Relaxed point defects in Ag2HgSnTe2Se2 (C2)

Each is one defect in a periodic cell, named by the atoms that it adds and removes. Nearby atoms may have rearranged, and its site needn't be the most stable one. Unless it was free, the lattice is the bulk crystal's, which may come from another functional.

One Se vacancy (Ag12Hg6Se11Sn6Te12, charge -2), relaxed in r2SCAN+rVV10:
47
Lattice="-8.9951 6.1394 -4.532 -8.9951 -6.1394 -4.532 -8.8399 0 8.7553" pbc="T T T"
Hg -13.556 -1.945 -6.04
Te -15.768 1.636 -4.782
Sn -18.03 -0.021 -4.682
Te -11.2 -4.702 -4.619
Te -11.325 1.63 -4.498
Ag -8.993 5.911 -4.328
Ag -13.594 0.118 -4.115
Ag -15.827 -2.888 -2.702
Se -18.015 -1.419 -2.518
Ag -11.093 3.592 -2.46
Se -13.499 4.709 -2.52
Hg -11.145 -2.995 -2.398
Ag -6.772 -2.725 -2.43
Se -9.021 -1.346 -2.423
Hg -15.682 3.098 -2.385
Se -4.496 -1.433 -2.233
Se -13.521 -1.55 -2.134
Se -8.698 4.525 -2.101
Te -20.34 1.587 -0.456
Te -6.699 1.804 -0.483
Te -15.75 -4.433 -0.4
Te -11.197 1.623 -0.377
Ag -18.084 0.034 -0.257
Sn -22.431 -0.407 -0.131
Sn -13.474 0.045 -0.101
Sn -4.642 0.045 -0.115
Ag -8.849 0.111 -0.084
Te -15.788 1.585 -0.066
Te -11.243 -4.468 -0.017
Hg -20.073 3.062 1.846
Hg -11.307 3.19 1.947
Se -17.906 4.712 1.902
Se -13.445 4.797 1.879
Ag -19.813 -2.972 2.016
Hg -15.588 -3.09 2.058
Ag -11.184 -2.605 2.11
Se -17.824 -1.345 2.051
Se -13.49 -1.346 2.067
Ag -15.589 3.311 2.124
Se -8.889 -1.336 2.16
Sn -17.813 0.124 4.188
Ag -4.494 0.073 4.198
Te -15.641 -4.65 4.311
Sn -8.982 0.062 4.334
Te -11.316 1.635 4.319
Ag -13.695 0.082 4.355
Te -15.755 1.909 4.456

One Te vacancy (Ag12Hg6Se12Sn6Te11, charge -2), loosely relaxed in r2SCAN+rVV10:
47
Lattice="-8.9951 6.1394 -4.532 -8.9951 -6.1394 -4.532 -8.8399 0 8.7553" pbc="T T T"
Te -15.673 1.715 -4.917
Te -11.223 -4.403 -4.83
Ag -13.451 0.015 -4.652
Sn -17.917 0.062 -4.695
Te -11.269 1.747 -4.528
Ag -9.411 5.837 -4.51
Se -17.811 -1.397 -2.566
Se -9.084 -1.376 -2.462
Hg -15.62 3.118 -2.46
Se -13.452 4.813 -2.455
Hg -11.271 -3.069 -2.373
Ag -6.758 -2.52 -2.392
Se -13.423 -1.377 -2.407
Ag -11.115 3.579 -2.409
Se -8.742 4.724 -2.274
Hg -6.343 3.098 -2.21
Ag -15.588 -2.9 -2.076
Te -20.451 1.478 -0.452
Sn -23.076 0.095 -0.35
Te -11.161 1.718 -0.296
Ag -13.607 -5.998 -0.185
Sn -13.377 0.032 -0.224
Ag -8.991 -0.004 -0.175
Te -15.763 1.504 -0.2
Ag -18.17 -0.106 -0.135
Sn -4.451 0.052 -0.107
Te -11.205 -4.491 0.012
Te -6.734 1.615 0.129
Te -15.718 -4.283 0.292
Ag -19.901 -2.514 1.721
Hg -19.957 3.04 1.728
Se -13.498 -1.554 1.756
Se -22.217 -1.328 1.825
Ag -15.484 3.324 1.894
Se -17.805 4.695 1.887
Se -13.327 4.77 2.02
Se -17.615 -1.408 2.113
Hg -11.141 3.281 2.092
Ag -11.132 -2.593 2.225
Se -8.816 -1.342 2.173
Hg -15.343 -3.113 3.646
Ag -13.369 -0.146 4.02
Te -15.558 1.65 4.146
Sn -17.882 0.097 4.151
Sn -8.789 0.121 4.323
Te -11.168 1.578 4.337
Se -13.253 -1.374 6.503

One Ag vacancy (Ag11Hg6Se12Sn6Te12, charge -1), relaxed in r2SCAN+rVV10:
47
Lattice="-8.9951 6.1394 -4.532 -8.9951 -6.1394 -4.532 -8.8399 0 8.7553" pbc="T T T"
Te -11.218 -4.534 -4.697
Sn -17.908 0.01 -4.662
Te -15.662 1.639 -4.711
Ag -13.321 0.079 -4.566
Sn -9.028 0.072 -4.529
Ag -9.034 6.002 -4.371
Te -11.167 1.794 -4.209
Se -17.946 -1.383 -2.485
Se -13.266 4.587 -2.537
Ag -15.672 -2.684 -2.389
Se -9.002 -1.378 -2.383
Hg -15.566 3.227 -2.375
Hg -11.17 -3.032 -2.339
Ag -6.726 -2.676 -2.274
Se -13.393 -1.394 -2.307
Hg -6.803 3.219 -2.276
Se -4.446 -1.391 -2.202
Se -9.136 4.572 -2.143
Te -11.269 1.87 -0.537
Te -15.593 -4.521 -0.306
Sn -22.368 0.034 -0.272
Te -20.129 1.685 -0.32
Ag -13.408 5.996 -0.279
Ag -17.925 -0.014 -0.182
Sn -13.378 0.096 -0.186
Ag -9.154 0.112 -0.102
Te -15.7 1.636 -0.075
Te -11.211 -4.555 -0.004
Sn -4.508 0.006 -0.023
Te -6.77 1.612 0.03
Se -22.377 -1.361 1.902
Se -13.406 -1.37 1.949
Hg -11.064 3.022 1.939
Se -17.928 4.752 1.933
Ag -20.115 -2.69 1.986
Ag -15.625 3.494 2.039
Hg -15.585 -3.027 2.056
Ag -11.124 -2.68 2.075
Se -17.826 -1.4 2.098
Se -8.868 -1.348 2.143
Hg -20.107 3.04 2.11
Se -13.317 4.737 2.127
Te -15.58 1.662 4.136
Ag -13.371 -0.017 4.284
Sn -8.891 0.042 4.324
Te -15.671 -4.548 4.386
Te -11.15 1.657 4.359

One Hg vacancy (Ag12Hg5Se12Sn6Te12, charge -2), loosely relaxed in r2SCAN+rVV10:
47
Lattice="-8.9951 6.1394 -4.532 -8.9951 -6.1394 -4.532 -8.8399 0 8.7553" pbc="T T T"
Te -15.616 1.586 -4.75
Sn -18.016 0.136 -4.634
Ag -9.21 -6.002 -4.511
Sn -8.976 -0.033 -4.457
Te -11.267 1.577 -4.452
Ag -13.483 -0.188 -4.365
Te -11.351 -4.276 -4.243
Se -9.26 -1.656 -2.517
Se -17.952 -1.389 -2.527
Hg -15.61 3.183 -2.456
Se -13.459 4.824 -2.452
Ag -15.606 -2.58 -2.45
Ag -11.21 3.45 -2.344
Ag -6.853 -2.555 -2.195
Se -13.23 -1.591 -2.157
Se -4.476 -1.425 -2.198
Hg -6.716 3.175 -2.213
Se -8.934 4.783 -2.237
Te -11.065 -4.261 -0.475
Te -20.132 1.66 -0.434
Te -15.603 -4.477 -0.337
Ag -8.945 -0.217 -0.315
Te -11.158 1.591 -0.257
Sn -22.386 0.036 -0.245
Ag -17.892 -0.01 -0.221
Sn -13.467 0.007 -0.202
Ag -13.205 -5.968 -0.128
Sn -4.405 0.112 -0.102
Te -15.691 1.684 -0.085
Te -6.807 1.553 0.053
Ag -11.195 -2.84 1.855
Se -22.295 -1.42 1.888
Se -13.418 -1.371 1.992
Hg -20.053 3.084 1.969
Se -17.926 4.802 1.963
Hg -15.607 -3.012 2.055
Se -17.823 -1.371 2.069
Hg -11.141 3.092 2.088
Ag -15.625 3.505 2.054
Se -13.332 4.795 2.092
Ag -20.028 -2.847 2.21
Se -8.929 -1.414 2.17
Te -15.604 1.676 4.154
Ag -13.382 0.007 4.296
Sn -8.871 0.043 4.303
Te -15.667 -4.509 4.415
Te -11.135 1.65 4.471

One Sn vacancy (Ag12Hg6Se12Sn5Te12, charge -4), loosely relaxed in r2SCAN+rVV10:
47
Lattice="-8.9951 6.1394 -4.532 -8.9951 -6.1394 -4.532 -8.8399 0 8.7553" pbc="T T T"
Te -15.677 1.581 -4.766
Sn -17.967 -0.04 -4.718
Te -11.185 -4.437 -4.602
Te -10.873 1.333 -4.558
Ag -13.316 0.216 -4.277
Hg -6.141 3.06 -2.767
Se -8.932 -1.051 -2.666
Ag -11.178 3.248 -2.662
Se -17.958 -1.322 -2.453
Se -13.451 4.682 -2.5
Ag -15.675 -2.665 -2.396
Hg -15.692 3.083 -2.389
Hg -10.613 -2.857 -2.163
Ag -6.918 -2.573 -2.157
Se -13.344 -1.48 -2.205
Se -4.623 -1.14 -2.239
Se -8.886 4.601 -2.238
Te -15.643 -4.557 -0.317
Ag -8.813 -0.112 -0.261
Sn -22.306 0.14 -0.292
Te -11.158 1.663 -0.279
Te -20.125 1.809 -0.161
Ag -13.459 6.006 -0.163
Te -11.241 -4.585 -0.065
Sn -13.414 0.02 -0.135
Te -6.718 1.804 -0.098
Ag -18.019 -0.064 -0.045
Sn -4.497 0.175 0.019
Te -15.687 1.639 -0.006
Hg -16.091 -2.926 1.936
Ag -19.937 -2.659 1.899
Se -13.445 -1.547 1.882
Se -22.228 -1.211 1.933
Se -17.989 4.574 1.897
Ag -11.099 -2.775 2.086
Se -8.869 -1.356 2.118
Hg -11.086 3.106 2.111
Se -13.36 4.71 2.172
Se -17.869 -1.179 2.262
Ag -15.641 3.338 2.362
Hg -20.705 3.184 2.545
Ag -13.571 0.165 3.945
Te -15.98 1.355 4.197
Ag -17.832 6.045 4.2
Te -15.62 -4.472 4.336
Sn -8.898 -0.047 4.382
Te -11.208 1.549 4.43

One Sn vacancy (Ag12Hg6Se12Sn5Te12, charge -3, atomic moments summing to 0.7 μB), loosely relaxed in r2SCAN+rVV10:
47
Lattice="-8.9951 6.1394 -4.532 -8.9951 -6.1394 -4.532 -8.8399 0 8.7553" pbc="T T T"
Te -15.598 1.615 -4.755
Te -11.187 -4.42 -4.656
Sn -17.907 0.016 -4.689
Ag -13.264 0.075 -4.43
Te -10.837 1.397 -4.385
Hg -6.408 3.009 -2.676
Se -8.952 -1.095 -2.578
Se -17.925 -1.359 -2.493
Ag -11.164 3.37 -2.491
Se -13.447 4.7 -2.48
Ag -15.638 -2.69 -2.398
Hg -15.686 3.095 -2.375
Hg -10.719 -2.877 -2.256
Ag -6.876 -2.55 -2.19
Se -13.325 -1.45 -2.238
Se -4.508 -1.296 -2.213
Se -8.88 4.677 -2.243
Te -15.649 -4.533 -0.298
Sn -22.358 0.109 -0.268
Te -11.15 1.65 -0.255
Ag -8.864 -0.106 -0.187
Sn -13.433 0.046 -0.157
Te -20.131 1.753 -0.248
Ag -13.426 6.067 -0.18
Ag -17.973 -0.054 -0.138
Te -6.709 1.73 -0.062
Te -11.2 -4.542 -0.041
Sn -4.456 0.12 -0.028
Te -15.703 1.648 -0.011
Ag -19.99 -2.683 1.884
Se -13.512 -1.463 1.925
Se -22.31 -1.325 1.898
Se -17.921 4.648 1.926
Hg -16.003 -2.902 2.003
Ag -11.177 -2.696 2.087
Hg -11.112 3.142 2.106
Se -8.886 -1.373 2.159
Se -17.914 -1.218 2.152
Se -13.381 4.742 2.154
Ag -15.628 3.347 2.315
Hg -20.328 3.079 2.356
Ag -13.645 0.085 4.118
Te -16.098 1.359 4.126
Ag -17.837 6.092 4.216
Te -15.633 -4.441 4.37
Sn -8.921 0 4.369
Te -11.27 1.533 4.387

One interstitial Se atom (Ag12Hg6Se13Sn6Te12, charge -2), loosely relaxed in r2SCAN+rVV10:
49
Lattice="-8.9951 6.1394 -4.532 -8.9951 -6.1394 -4.532 -8.8399 0 8.7553" pbc="T T T"
Ag -13.614 0.295 -5.54
Te -15.737 2.114 -5.012
Te -11.574 -4.121 -4.657
Sn -17.407 -0.196 -4.685
Se -15.193 -1.703 -4.584
Te -11.364 1.53 -4.469
Ag -9.319 -5.665 -4.353
Se -9.18 -1.735 -2.773
Ag -16.251 -3.291 -2.711
Ag -6.607 -2.06 -2.691
Hg -15.106 2.918 -2.475
Se -18.108 -1.324 -2.403
Se -13.186 4.791 -2.394
Se -9.137 4.838 -2.402
Hg -11.908 -2.984 -2.082
Hg -6.996 3.009 -2.086
Ag -11.087 3.094 -2.126
Se -4.186 -1.518 -2.04
Se -13.735 -1.173 -1.89
Sn -22.256 0.203 -0.596
Te -20.077 1.943 -0.576
Ag -13.236 -5.849 -0.306
Te -15.636 -4.439 -0.326
Ag -17.883 0.266 -0.31
Ag -9.325 -1.105 -0.112
Te -7.191 0.738 -0.078
Te -10.868 -4.508 -0.035
Sn -4.539 0.029 -0.028
Te -10.919 1.446 0.042
Te -15.582 1.822 0.026
Sn -13.363 0.139 0.203
Se -22.223 -1.475 1.239
Ag -11.05 -2.394 1.704
Ag -19.881 -2.418 1.845
Se -13.443 4.863 1.824
Se -17.646 -1.172 1.938
Hg -15.54 -2.964 2.02
Hg -19.649 2.97 1.973
Hg -11.307 3.277 2.205
Ag -15.719 3.607 2.196
Se -17.919 5.008 2.189
Se -13.38 -1.329 2.304
Se -8.665 -1.699 2.595
Sn -17.859 0.052 4.201
Te -15.607 1.731 4.237
Te -15.599 -4.435 4.371
Sn -8.891 0.046 4.404
Te -11.164 1.641 4.501
Ag -13.475 0.013 4.646

One interstitial Se atom (Ag12Hg6Se13Sn6Te12, charge -1, atomic moments summing to 0.7 μB), loosely relaxed in r2SCAN+rVV10:
49
Lattice="-8.9951 6.1394 -4.532 -8.9951 -6.1394 -4.532 -8.8399 0 8.7553" pbc="T T T"
Ag -13.591 0.246 -5.359
Te -15.74 2.04 -4.969
Te -11.5 -4.189 -4.705
Se -15.297 -1.662 -4.704
Sn -17.557 -0.154 -4.696
Ag -9.26 -5.767 -4.468
Sn -9.045 0.058 -4.495
Te -11.361 1.576 -4.505
Ag -15.919 -3.094 -2.631
Ag -6.61 -2.214 -2.624
Se -9.125 -1.564 -2.54
Se -18.007 -1.339 -2.38
Hg -15.182 2.888 -2.43
Se -13.313 4.799 -2.382
Se -9.213 4.843 -2.419
Hg -11.642 -2.993 -2.173
Hg -7.115 3.014 -2.191
Ag -11.234 3.18 -2.23
Se -4.212 -1.48 -2.077
Se -13.58 -1.239 -2.02
Te -20.076 1.881 -0.57
Sn -22.272 0.188 -0.5
Ag -13.279 -5.901 -0.253
Te -15.632 -4.452 -0.311
Ag -17.963 0.17 -0.189
Te -11.036 1.549 -0.054
Te -10.938 -4.547 -0.017
Sn -4.518 0.031 -0.032
Te -7.1 0.959 -0.008
Te -15.625 1.7 0.013
Ag -9.377 -0.741 0.075
Sn -13.377 0.072 0.121
Se -22.202 -1.477 1.348
Ag -11.047 -2.444 1.728
Ag -19.876 -2.497 1.838
Hg -19.721 3.027 1.922
Se -13.399 4.855 1.911
Hg -15.531 -2.985 2.043
Se -17.657 -1.241 2.044
Ag -15.654 3.552 2.102
Se -17.868 4.953 2.093
Se -13.368 -1.352 2.249
Hg -11.218 3.296 2.169
Se -8.67 -1.674 2.503
Te -15.63 1.718 4.187
Sn -8.907 0.05 4.35
Te -15.622 -4.458 4.382
Te -11.181 1.63 4.442
Ag -13.5 0.014 4.577

One interstitial Te atom (Ag12Hg6Se12Sn6Te13, charge -2), relaxed in r2SCAN+rVV10:
49
Lattice="-8.9951 6.1394 -4.532 -8.9951 -6.1394 -4.532 -8.8399 0 8.7553" pbc="T T T"
Ag -17.802 0.077 -8.803
Sn -17.98 0.876 -6.007
Te -17.839 -1.778 -5.001
Ag -13.939 -0.305 -4.756
Te -11.483 1.11 -4.68
Ag -22.061 -0.101 -4.593
Te -15.653 1.8 -4.603
Te -11.178 -4.479 -4.475
Sn -9.022 -0.148 -4.449
Se -8.893 3.857 -3.138
Ag -11.42 3.033 -2.749
Hg -6.525 2.499 -2.609
Se -13.352 4.732 -2.385
Se -9.149 -1.455 -2.258
Se -13.708 -1.271 -2.286
Se -18.042 -0.963 -2.262
Hg -15.683 3.276 -2.283
Ag -6.767 -2.543 -2.154
Hg -11.769 -3.024 -2.098
Se -4.389 -1.406 -2.114
Ag -16.043 -2.479 -1.801
Te -15.517 -4.743 -0.396
Sn -22.284 0.076 -0.262
Sn -13.279 0.199 -0.161
Ag -8.847 0.251 -0.189
Te -19.985 1.648 -0.205
Te -11.095 1.955 -0.146
Sn -4.455 0.063 0.02
Te -15.613 1.75 0.032
Te -6.582 1.888 0.08
Te -11.122 -4.349 0.213
Ag -17.725 0.005 0.228
Se -22.528 -1.564 1.72
Se -13.474 -1.535 1.76
Hg -15.653 -3.155 1.859
Se -17.903 4.842 2.024
Ag -20.278 -2.8 2.111
Se -8.9 -1.268 2.093
Se -17.902 -1.676 2.199
Hg -20.007 3.156 2.201
Ag -15.669 3.514 2.235
Se -13.334 4.695 2.22
Ag -11.164 -2.549 2.396
Hg -10.818 3.342 2.489
Te -15.451 1.134 3.788
Ag -13.145 -0.477 4.147
Sn -8.905 0 4.324
Te -15.456 -4.349 4.376
Te -11.224 1.489 4.491

One interstitial Te atom (Ag12Hg6Se12Sn6Te13, charge -1, atomic moments summing to 0.7 μB), loosely relaxed in r2SCAN+rVV10:
49
Lattice="-8.9951 6.1394 -4.532 -8.9951 -6.1394 -4.532 -8.8399 0 8.7553" pbc="T T T"
Ag -17.838 0.157 -8.642
Sn -17.977 0.795 -5.864
Te -17.826 -1.823 -4.951
Ag -14.006 -0.251 -4.846
Ag -22.014 -0.136 -4.654
Te -11.478 1.102 -4.706
Te -15.665 1.899 -4.673
Sn -9.027 -0.166 -4.485
Te -11.151 -4.42 -4.45
Se -8.887 3.888 -3.137
Ag -11.344 2.922 -2.685
Hg -6.553 2.484 -2.596
Se -13.308 4.643 -2.406
Se -9.128 -1.437 -2.279
Se -13.751 -1.187 -2.338
Se -18.014 -1.008 -2.27
Hg -15.75 3.351 -2.299
Ag -6.675 -2.352 -2.179
Hg -11.774 -2.877 -2.133
Se -4.247 -1.381 -2.119
Ag -16.006 -2.547 -1.822
Te -15.498 -4.769 -0.368
Sn -22.305 0.06 -0.274
Ag -8.846 0.317 -0.216
Te -20.03 1.681 -0.237
Sn -13.383 0.19 -0.144
Te -11.177 1.873 -0.087
Sn -4.375 0.035 0.038
Te -15.672 1.796 0.012
Te -11.154 -4.291 0.141
Te -6.517 1.83 0.091
Ag -17.79 0.07 0.217
Se -13.531 -1.66 1.662
Se -22.531 -1.591 1.707
Hg -15.794 -3.241 1.898
Ag -20.287 -2.853 2.04
Se -17.94 -1.663 2.136
Se -8.923 -1.213 2.125
Se -17.832 4.891 2.129
Hg -19.85 3.143 2.232
Se -13.303 4.707 2.189
Ag -15.627 3.48 2.273
Ag -11.161 -2.517 2.386
Hg -10.808 3.329 2.559
Te -15.435 1.096 3.804
Ag -13.177 -0.607 4.047
Sn -8.903 0.018 4.391
Te -15.457 -4.33 4.451
Te -11.289 1.416 4.471

One interstitial Hg atom (Ag12Hg7Se12Sn6Te12, charge +2), loosely relaxed in r2SCAN+rVV10:
49
Lattice="-8.9951 6.1394 -4.532 -8.9951 -6.1394 -4.532 -8.8399 0 8.7553" pbc="T T T"
Ag -18.002 0.073 -8.802
Te -15.735 1.715 -4.961
Te -11.149 -4.365 -4.668
Ag -13.621 -0.037 -4.484
Ag -22.384 0.051 -4.458
Sn -17.954 0.094 -4.518
Te -11.36 1.571 -4.33
Hg -6.961 3.741 -2.91
Se -9.052 -1.619 -2.684
Hg -15.196 2.839 -2.556
Se -17.794 -1.463 -2.471
Ag -15.673 -3.068 -2.429
Ag -6.616 -2.444 -2.447
Se -13.582 4.967 -2.381
Se -13.55 -1.462 -2.254
Hg -11.421 -3.128 -2.219
Ag -11.507 3.383 -2.204
Se -4.263 -1.521 -2.145
Se -9.236 4.756 -2.097
Ag -8.88 0.399 -1.106
Te -20.024 1.692 -0.435
Te -6.481 1.791 -0.432
Sn -22.291 0.097 -0.312
Ag -17.781 0.065 -0.331
Te -15.697 -4.556 -0.098
Sn -13.44 -0.002 -0.121
Sn -4.285 0.022 -0.118
Te -11.145 1.59 -0.145
Te -15.601 1.73 -0.09
Te -11.205 -4.409 0.191
Hg -7.764 0.37 1.519
Se -22.425 -1.297 1.866
Se -17.926 -1.29 1.933
Ag -20.167 -2.616 1.959
Se -13.532 -1.37 2.038
Hg -19.926 2.872 2.023
Ag -15.556 3.489 2.054
Hg -15.786 -2.856 2.158
Ag -11.196 -2.404 2.183
Hg -10.957 3.111 2.233
Se -13.239 4.648 2.198
Se -17.886 4.645 2.336
Se -8.811 -1.566 2.76
Sn -17.911 0.054 4.134
Te -15.583 1.587 4.105
Te -15.586 -4.496 4.384
Ag -13.425 -0.131 4.403
Te -11.249 1.577 4.527
Sn -8.979 0.026 4.83

One interstitial Sn atom (Ag12Hg6Se12Sn7Te12, charge +2), relaxed in r2SCAN+rVV10:
49
Lattice="-8.9951 6.1394 -4.532 -8.9951 -6.1394 -4.532 -8.8399 0 8.7553" pbc="T T T"
Ag -18.049 0.027 -8.885
Te -15.71 1.684 -4.834
Te -11.222 -4.44 -4.7
Sn -17.963 0.091 -4.565
Ag -13.605 -0.068 -4.511
Te -11.336 1.521 -4.399
Se -9.091 -1.538 -2.608
Hg -6.749 3.409 -2.574
Ag -15.661 -2.837 -2.458
Se -17.946 -1.449 -2.494
Hg -15.372 2.983 -2.458
Ag -11.211 3.421 -2.419
Se -13.426 4.803 -2.388
Hg -11.331 -3.171 -2.268
Ag -6.72 -2.528 -2.306
Se -13.461 -1.469 -2.288
Se -4.379 -1.49 -2.175
Se -9.009 4.755 -2.146
Ag -9.024 0.454 -1.008
Te -20.107 1.652 -0.442
Ag -17.91 -0.017 -0.274
Te -15.661 -4.537 -0.191
Sn -22.39 0.117 -0.247
Te -6.603 1.629 -0.234
Te -11.37 1.721 -0.215
Ag -13.36 -6.083 -0.111
Sn -13.535 -0.05 -0.14
Sn -4.362 -0.045 -0.071
Te -15.723 1.639 -0.085
Te -11.195 -4.415 0.158
Sn -8.883 1.267 1.774
Ag -20.104 -2.666 1.945
Se -22.339 -1.335 1.879
Se -17.842 -1.391 1.964
Se -13.458 -1.441 2
Hg -20.098 2.907 1.988
Hg -15.674 -2.985 2.138
Ag -15.67 3.347 2.087
Se -13.502 4.797 2.144
Ag -11.068 -2.435 2.178
Hg -11.338 3.335 2.261
Se -17.949 4.577 2.292
Se -8.715 -1.428 2.535
Sn -17.869 0.016 4.109
Te -15.55 1.539 4.143
Ag -13.357 -0.14 4.32
Te -15.67 -4.485 4.441
Te -11.179 1.543 4.475
Sn -8.878 -0.084 4.776

Se in place of one Ag atom (Ag11Hg6Se13Sn6Te12, charge +3), loosely relaxed in r2SCAN+rVV10:
48
Lattice="-8.9951 6.1394 -4.532 -8.9951 -6.1394 -4.532 -8.8399 0 8.7553" pbc="T T T"
Ag -18.041 -0.096 -8.763
Te -15.752 1.631 -4.764
Te -11.156 -4.521 -4.694
Sn -17.992 0.01 -4.611
Ag -13.622 -0.102 -4.491
Sn -8.921 0.029 -4.465
Te -11.378 1.616 -4.526
Se -11.283 3.51 -2.622
Se -13.611 4.53 -2.573
Ag -15.601 -2.637 -2.355
Se -9.008 -1.428 -2.368
Se -17.853 -1.331 -2.419
Hg -16.126 2.951 -2.37
Hg -11.142 -3.104 -2.288
Ag -6.735 -2.723 -2.323
Se -13.314 -1.401 -2.274
Hg -6.292 2.995 -2.321
Se -4.517 -1.375 -2.226
Se -8.778 4.523 -2.124
Te -15.593 -4.535 -0.353
Te -20.041 1.678 -0.292
Ag -13.47 5.96 -0.33
Ag -8.934 0.043 -0.198
Sn -22.341 0.126 -0.233
Sn -13.437 0.08 -0.176
Te -11.125 1.747 -0.205
Ag -17.84 -0.003 -0.09
Sn -4.455 0.075 -0.104
Te -11.308 -4.613 0.017
Te -15.667 1.712 0.027
Te -6.709 1.668 0.068
Ag -20 -2.778 1.918
Se -22.194 -1.315 1.921
Hg -20.055 3.355 1.924
Hg -15.541 -3.035 2.006
Se -13.415 -1.358 1.965
Se -17.907 4.899 1.967
Ag -11.214 -2.751 2.106
Se -17.803 -1.392 2.146
Se -9.014 -1.31 2.103
Hg -11.109 3.39 2.148
Ag -15.65 3.646 2.05
Se -13.348 4.844 2.145
Te -15.577 1.722 4.043
Ag -13.427 -0.018 4.274
Sn -8.918 0.095 4.288
Te -11.225 1.642 4.306
Te -15.676 -4.532 4.35

Se in place of one Ag atom (Ag11Hg6Se13Sn6Te12, charge +1), loosely relaxed in r2SCAN+rVV10:
48
Lattice="-8.9951 6.1394 -4.532 -8.9951 -6.1394 -4.532 -8.8399 0 8.7553" pbc="T T T"
Te -11.224 -4.706 -4.665
Te -15.683 1.692 -4.722
Ag -13.471 0.038 -4.531
Sn -9.04 0.079 -4.508
Sn -17.998 0.21 -4.506
Te -11.278 1.717 -4.388
Se -18.002 -1.338 -2.454
Se -13.443 4.702 -2.485
Hg -11.366 -3.101 -2.442
Se -9.164 -1.43 -2.438
Hg -6.299 2.859 -2.354
Hg -15.654 3.147 -2.353
Ag -11.008 3.672 -2.381
Ag -15.751 -2.643 -2.33
Se -13.468 -1.381 -2.312
Ag -6.879 -2.564 -2.188
Se -4.556 -1.399 -2.22
Se -8.654 4.719 -2.013
Te -20.081 1.759 -0.359
Te -15.627 -4.528 -0.312
Sn -22.207 -0.003 -0.251
Te -11.236 1.727 -0.346
Ag -9.049 0.021 -0.216
Sn -13.47 0.08 -0.186
Ag -13.424 6.049 -0.203
Ag -17.953 -0.014 -0.123
Sn -4.597 0.05 -0.055
Te -11.308 -4.446 0.006
Te -15.741 1.647 -0.035
Te -6.846 1.67 0.064
Se -17.917 4.774 1.771
Hg -15.743 -2.868 1.893
Se -22.278 -1.358 1.937
Se -13.458 -1.405 1.952
Hg -20.131 3.186 2.04
Ag -15.594 3.59 1.978
Ag -20.146 -2.857 2.102
Ag -11.131 -2.587 2.058
Se -17.953 -1.402 2.122
Se -8.856 -1.349 2.063
Hg -11.11 3.076 2.06
Se -13.294 4.759 2.13
Te -15.609 1.663 3.993
Sn -8.951 0.081 4.198
Ag -13.444 -0.052 4.258
Te -15.564 -4.577 4.425
Te -11.228 1.623 4.394
Se -17.105 5.673 4.467

Se in place of one Hg atom (Ag12Hg5Se13Sn6Te12, charge +2), relaxed in r2SCAN+rVV10:
48
Lattice="-8.9951 6.1394 -4.532 -8.9951 -6.1394 -4.532 -8.8399 0 8.7553" pbc="T T T"
Sn -17.916 0.04 -4.714
Te -15.688 1.685 -4.689
Te -11.103 -4.593 -4.561
Ag -13.568 -0.081 -4.464
Te -11.311 1.571 -4.448
Se -11.168 -2.961 -2.457
Ag -15.897 -2.67 -2.466
Se -8.827 -1.495 -2.457
Se -18.051 -1.245 -2.491
Ag -11.195 3.399 -2.352
Se -13.482 4.677 -2.418
Ag -6.478 -2.69 -2.263
Hg -15.746 3.121 -2.291
Hg -6.574 3.179 -2.315
Se -8.922 4.683 -2.262
Se -13.592 -1.431 -2.22
Te -20.077 1.699 -0.474
Te -15.641 -4.459 -0.357
Sn -22.317 0.075 -0.3
Te -11.243 -4.433 -0.164
Ag -8.989 -0.1 -0.207
Te -11.162 1.624 -0.238
Ag -17.924 0.008 -0.098
Sn -13.455 0.075 -0.098
Sn -4.549 0.013 0.027
Te -6.804 1.621 -0.014
Te -15.717 1.655 0.039
Se -22.299 -1.322 1.884
Se -17.94 4.737 1.903
Hg -15.633 -3.052 2.024
Ag -11.123 -2.627 1.974
Se -13.441 -1.428 1.98
Hg -20.086 3.046 1.961
Ag -20.117 -2.77 2.133
Se -17.849 -1.443 2.087
Hg -11.114 3.127 2.116
Ag -15.622 3.545 2.102
Se -13.33 4.772 2.097
Se -8.872 -1.335 2.165
Te -15.565 1.646 4.111
Ag -13.361 -0.027 4.21
Sn -17.832 0.054 4.177
Ag -17.668 5.986 4.196
Sn -8.907 0.084 4.325
Te -15.591 -4.494 4.387
Ag -4.442 -0.014 4.356
Te -11.187 1.662 4.475
Se -13.169 -1.278 6.567

Te in place of one Ag atom (Ag11Hg6Se12Sn6Te13, charge +3), relaxed in r2SCAN+rVV10:
48
Lattice="-8.9951 6.1394 -4.532 -8.9951 -6.1394 -4.532 -8.8399 0 8.7553" pbc="T T T"
Se -13.483 -1.425 -6.789
Te -11.153 -4.539 -4.667
Te -15.626 1.641 -4.735
Ag -13.421 -0.034 -4.524
Sn -17.935 0.17 -4.446
Te -11.277 1.695 -4.325
Se -17.986 -1.328 -2.374
Se -8.967 -1.329 -2.423
Hg -15.617 3.087 -2.373
Se -13.435 4.698 -2.45
Ag -15.717 -2.555 -2.323
Se -13.384 -1.409 -2.286
Hg -6.477 2.882 -2.32
Ag -11.079 3.607 -2.291
Hg -11.105 -2.893 -2.193
Ag -6.756 -2.634 -2.206
Se -8.768 4.716 -1.977
Te -20.218 1.738 -0.401
Te -15.592 -4.49 -0.343
Te -11.18 1.704 -0.262
Sn -22.319 -0.062 -0.222
Sn -13.438 0.075 -0.159
Ag -8.939 0.083 -0.17
Ag -13.457 6.042 -0.159
Sn -4.53 -0.054 -0.057
Ag -18.042 0.04 -0.075
Te -11.288 -4.536 0.003
Te -15.747 1.622 -0.04
Te -6.673 1.689 0.135
Se -18.009 4.684 1.603
Hg -15.653 -2.927 1.928
Ag -20.055 -2.716 1.935
Se -13.401 -1.449 1.94
Ag -11.056 -2.622 2.011
Se -8.806 -1.374 2.036
Hg -20.294 2.994 2.048
Ag -15.679 3.581 1.962
Se -17.851 -1.384 2.116
Hg -11.131 3.131 2.111
Se -13.369 4.732 2.138
Te -15.593 1.711 4.003
Sn -8.914 0.151 4.094
Ag -13.458 -0.038 4.156
Sn -17.853 0.118 4.208
Te -17.814 5.78 4.206
Te -15.712 -4.557 4.375
Te -11.235 1.594 4.401
Se -13.334 -1.353 6.47
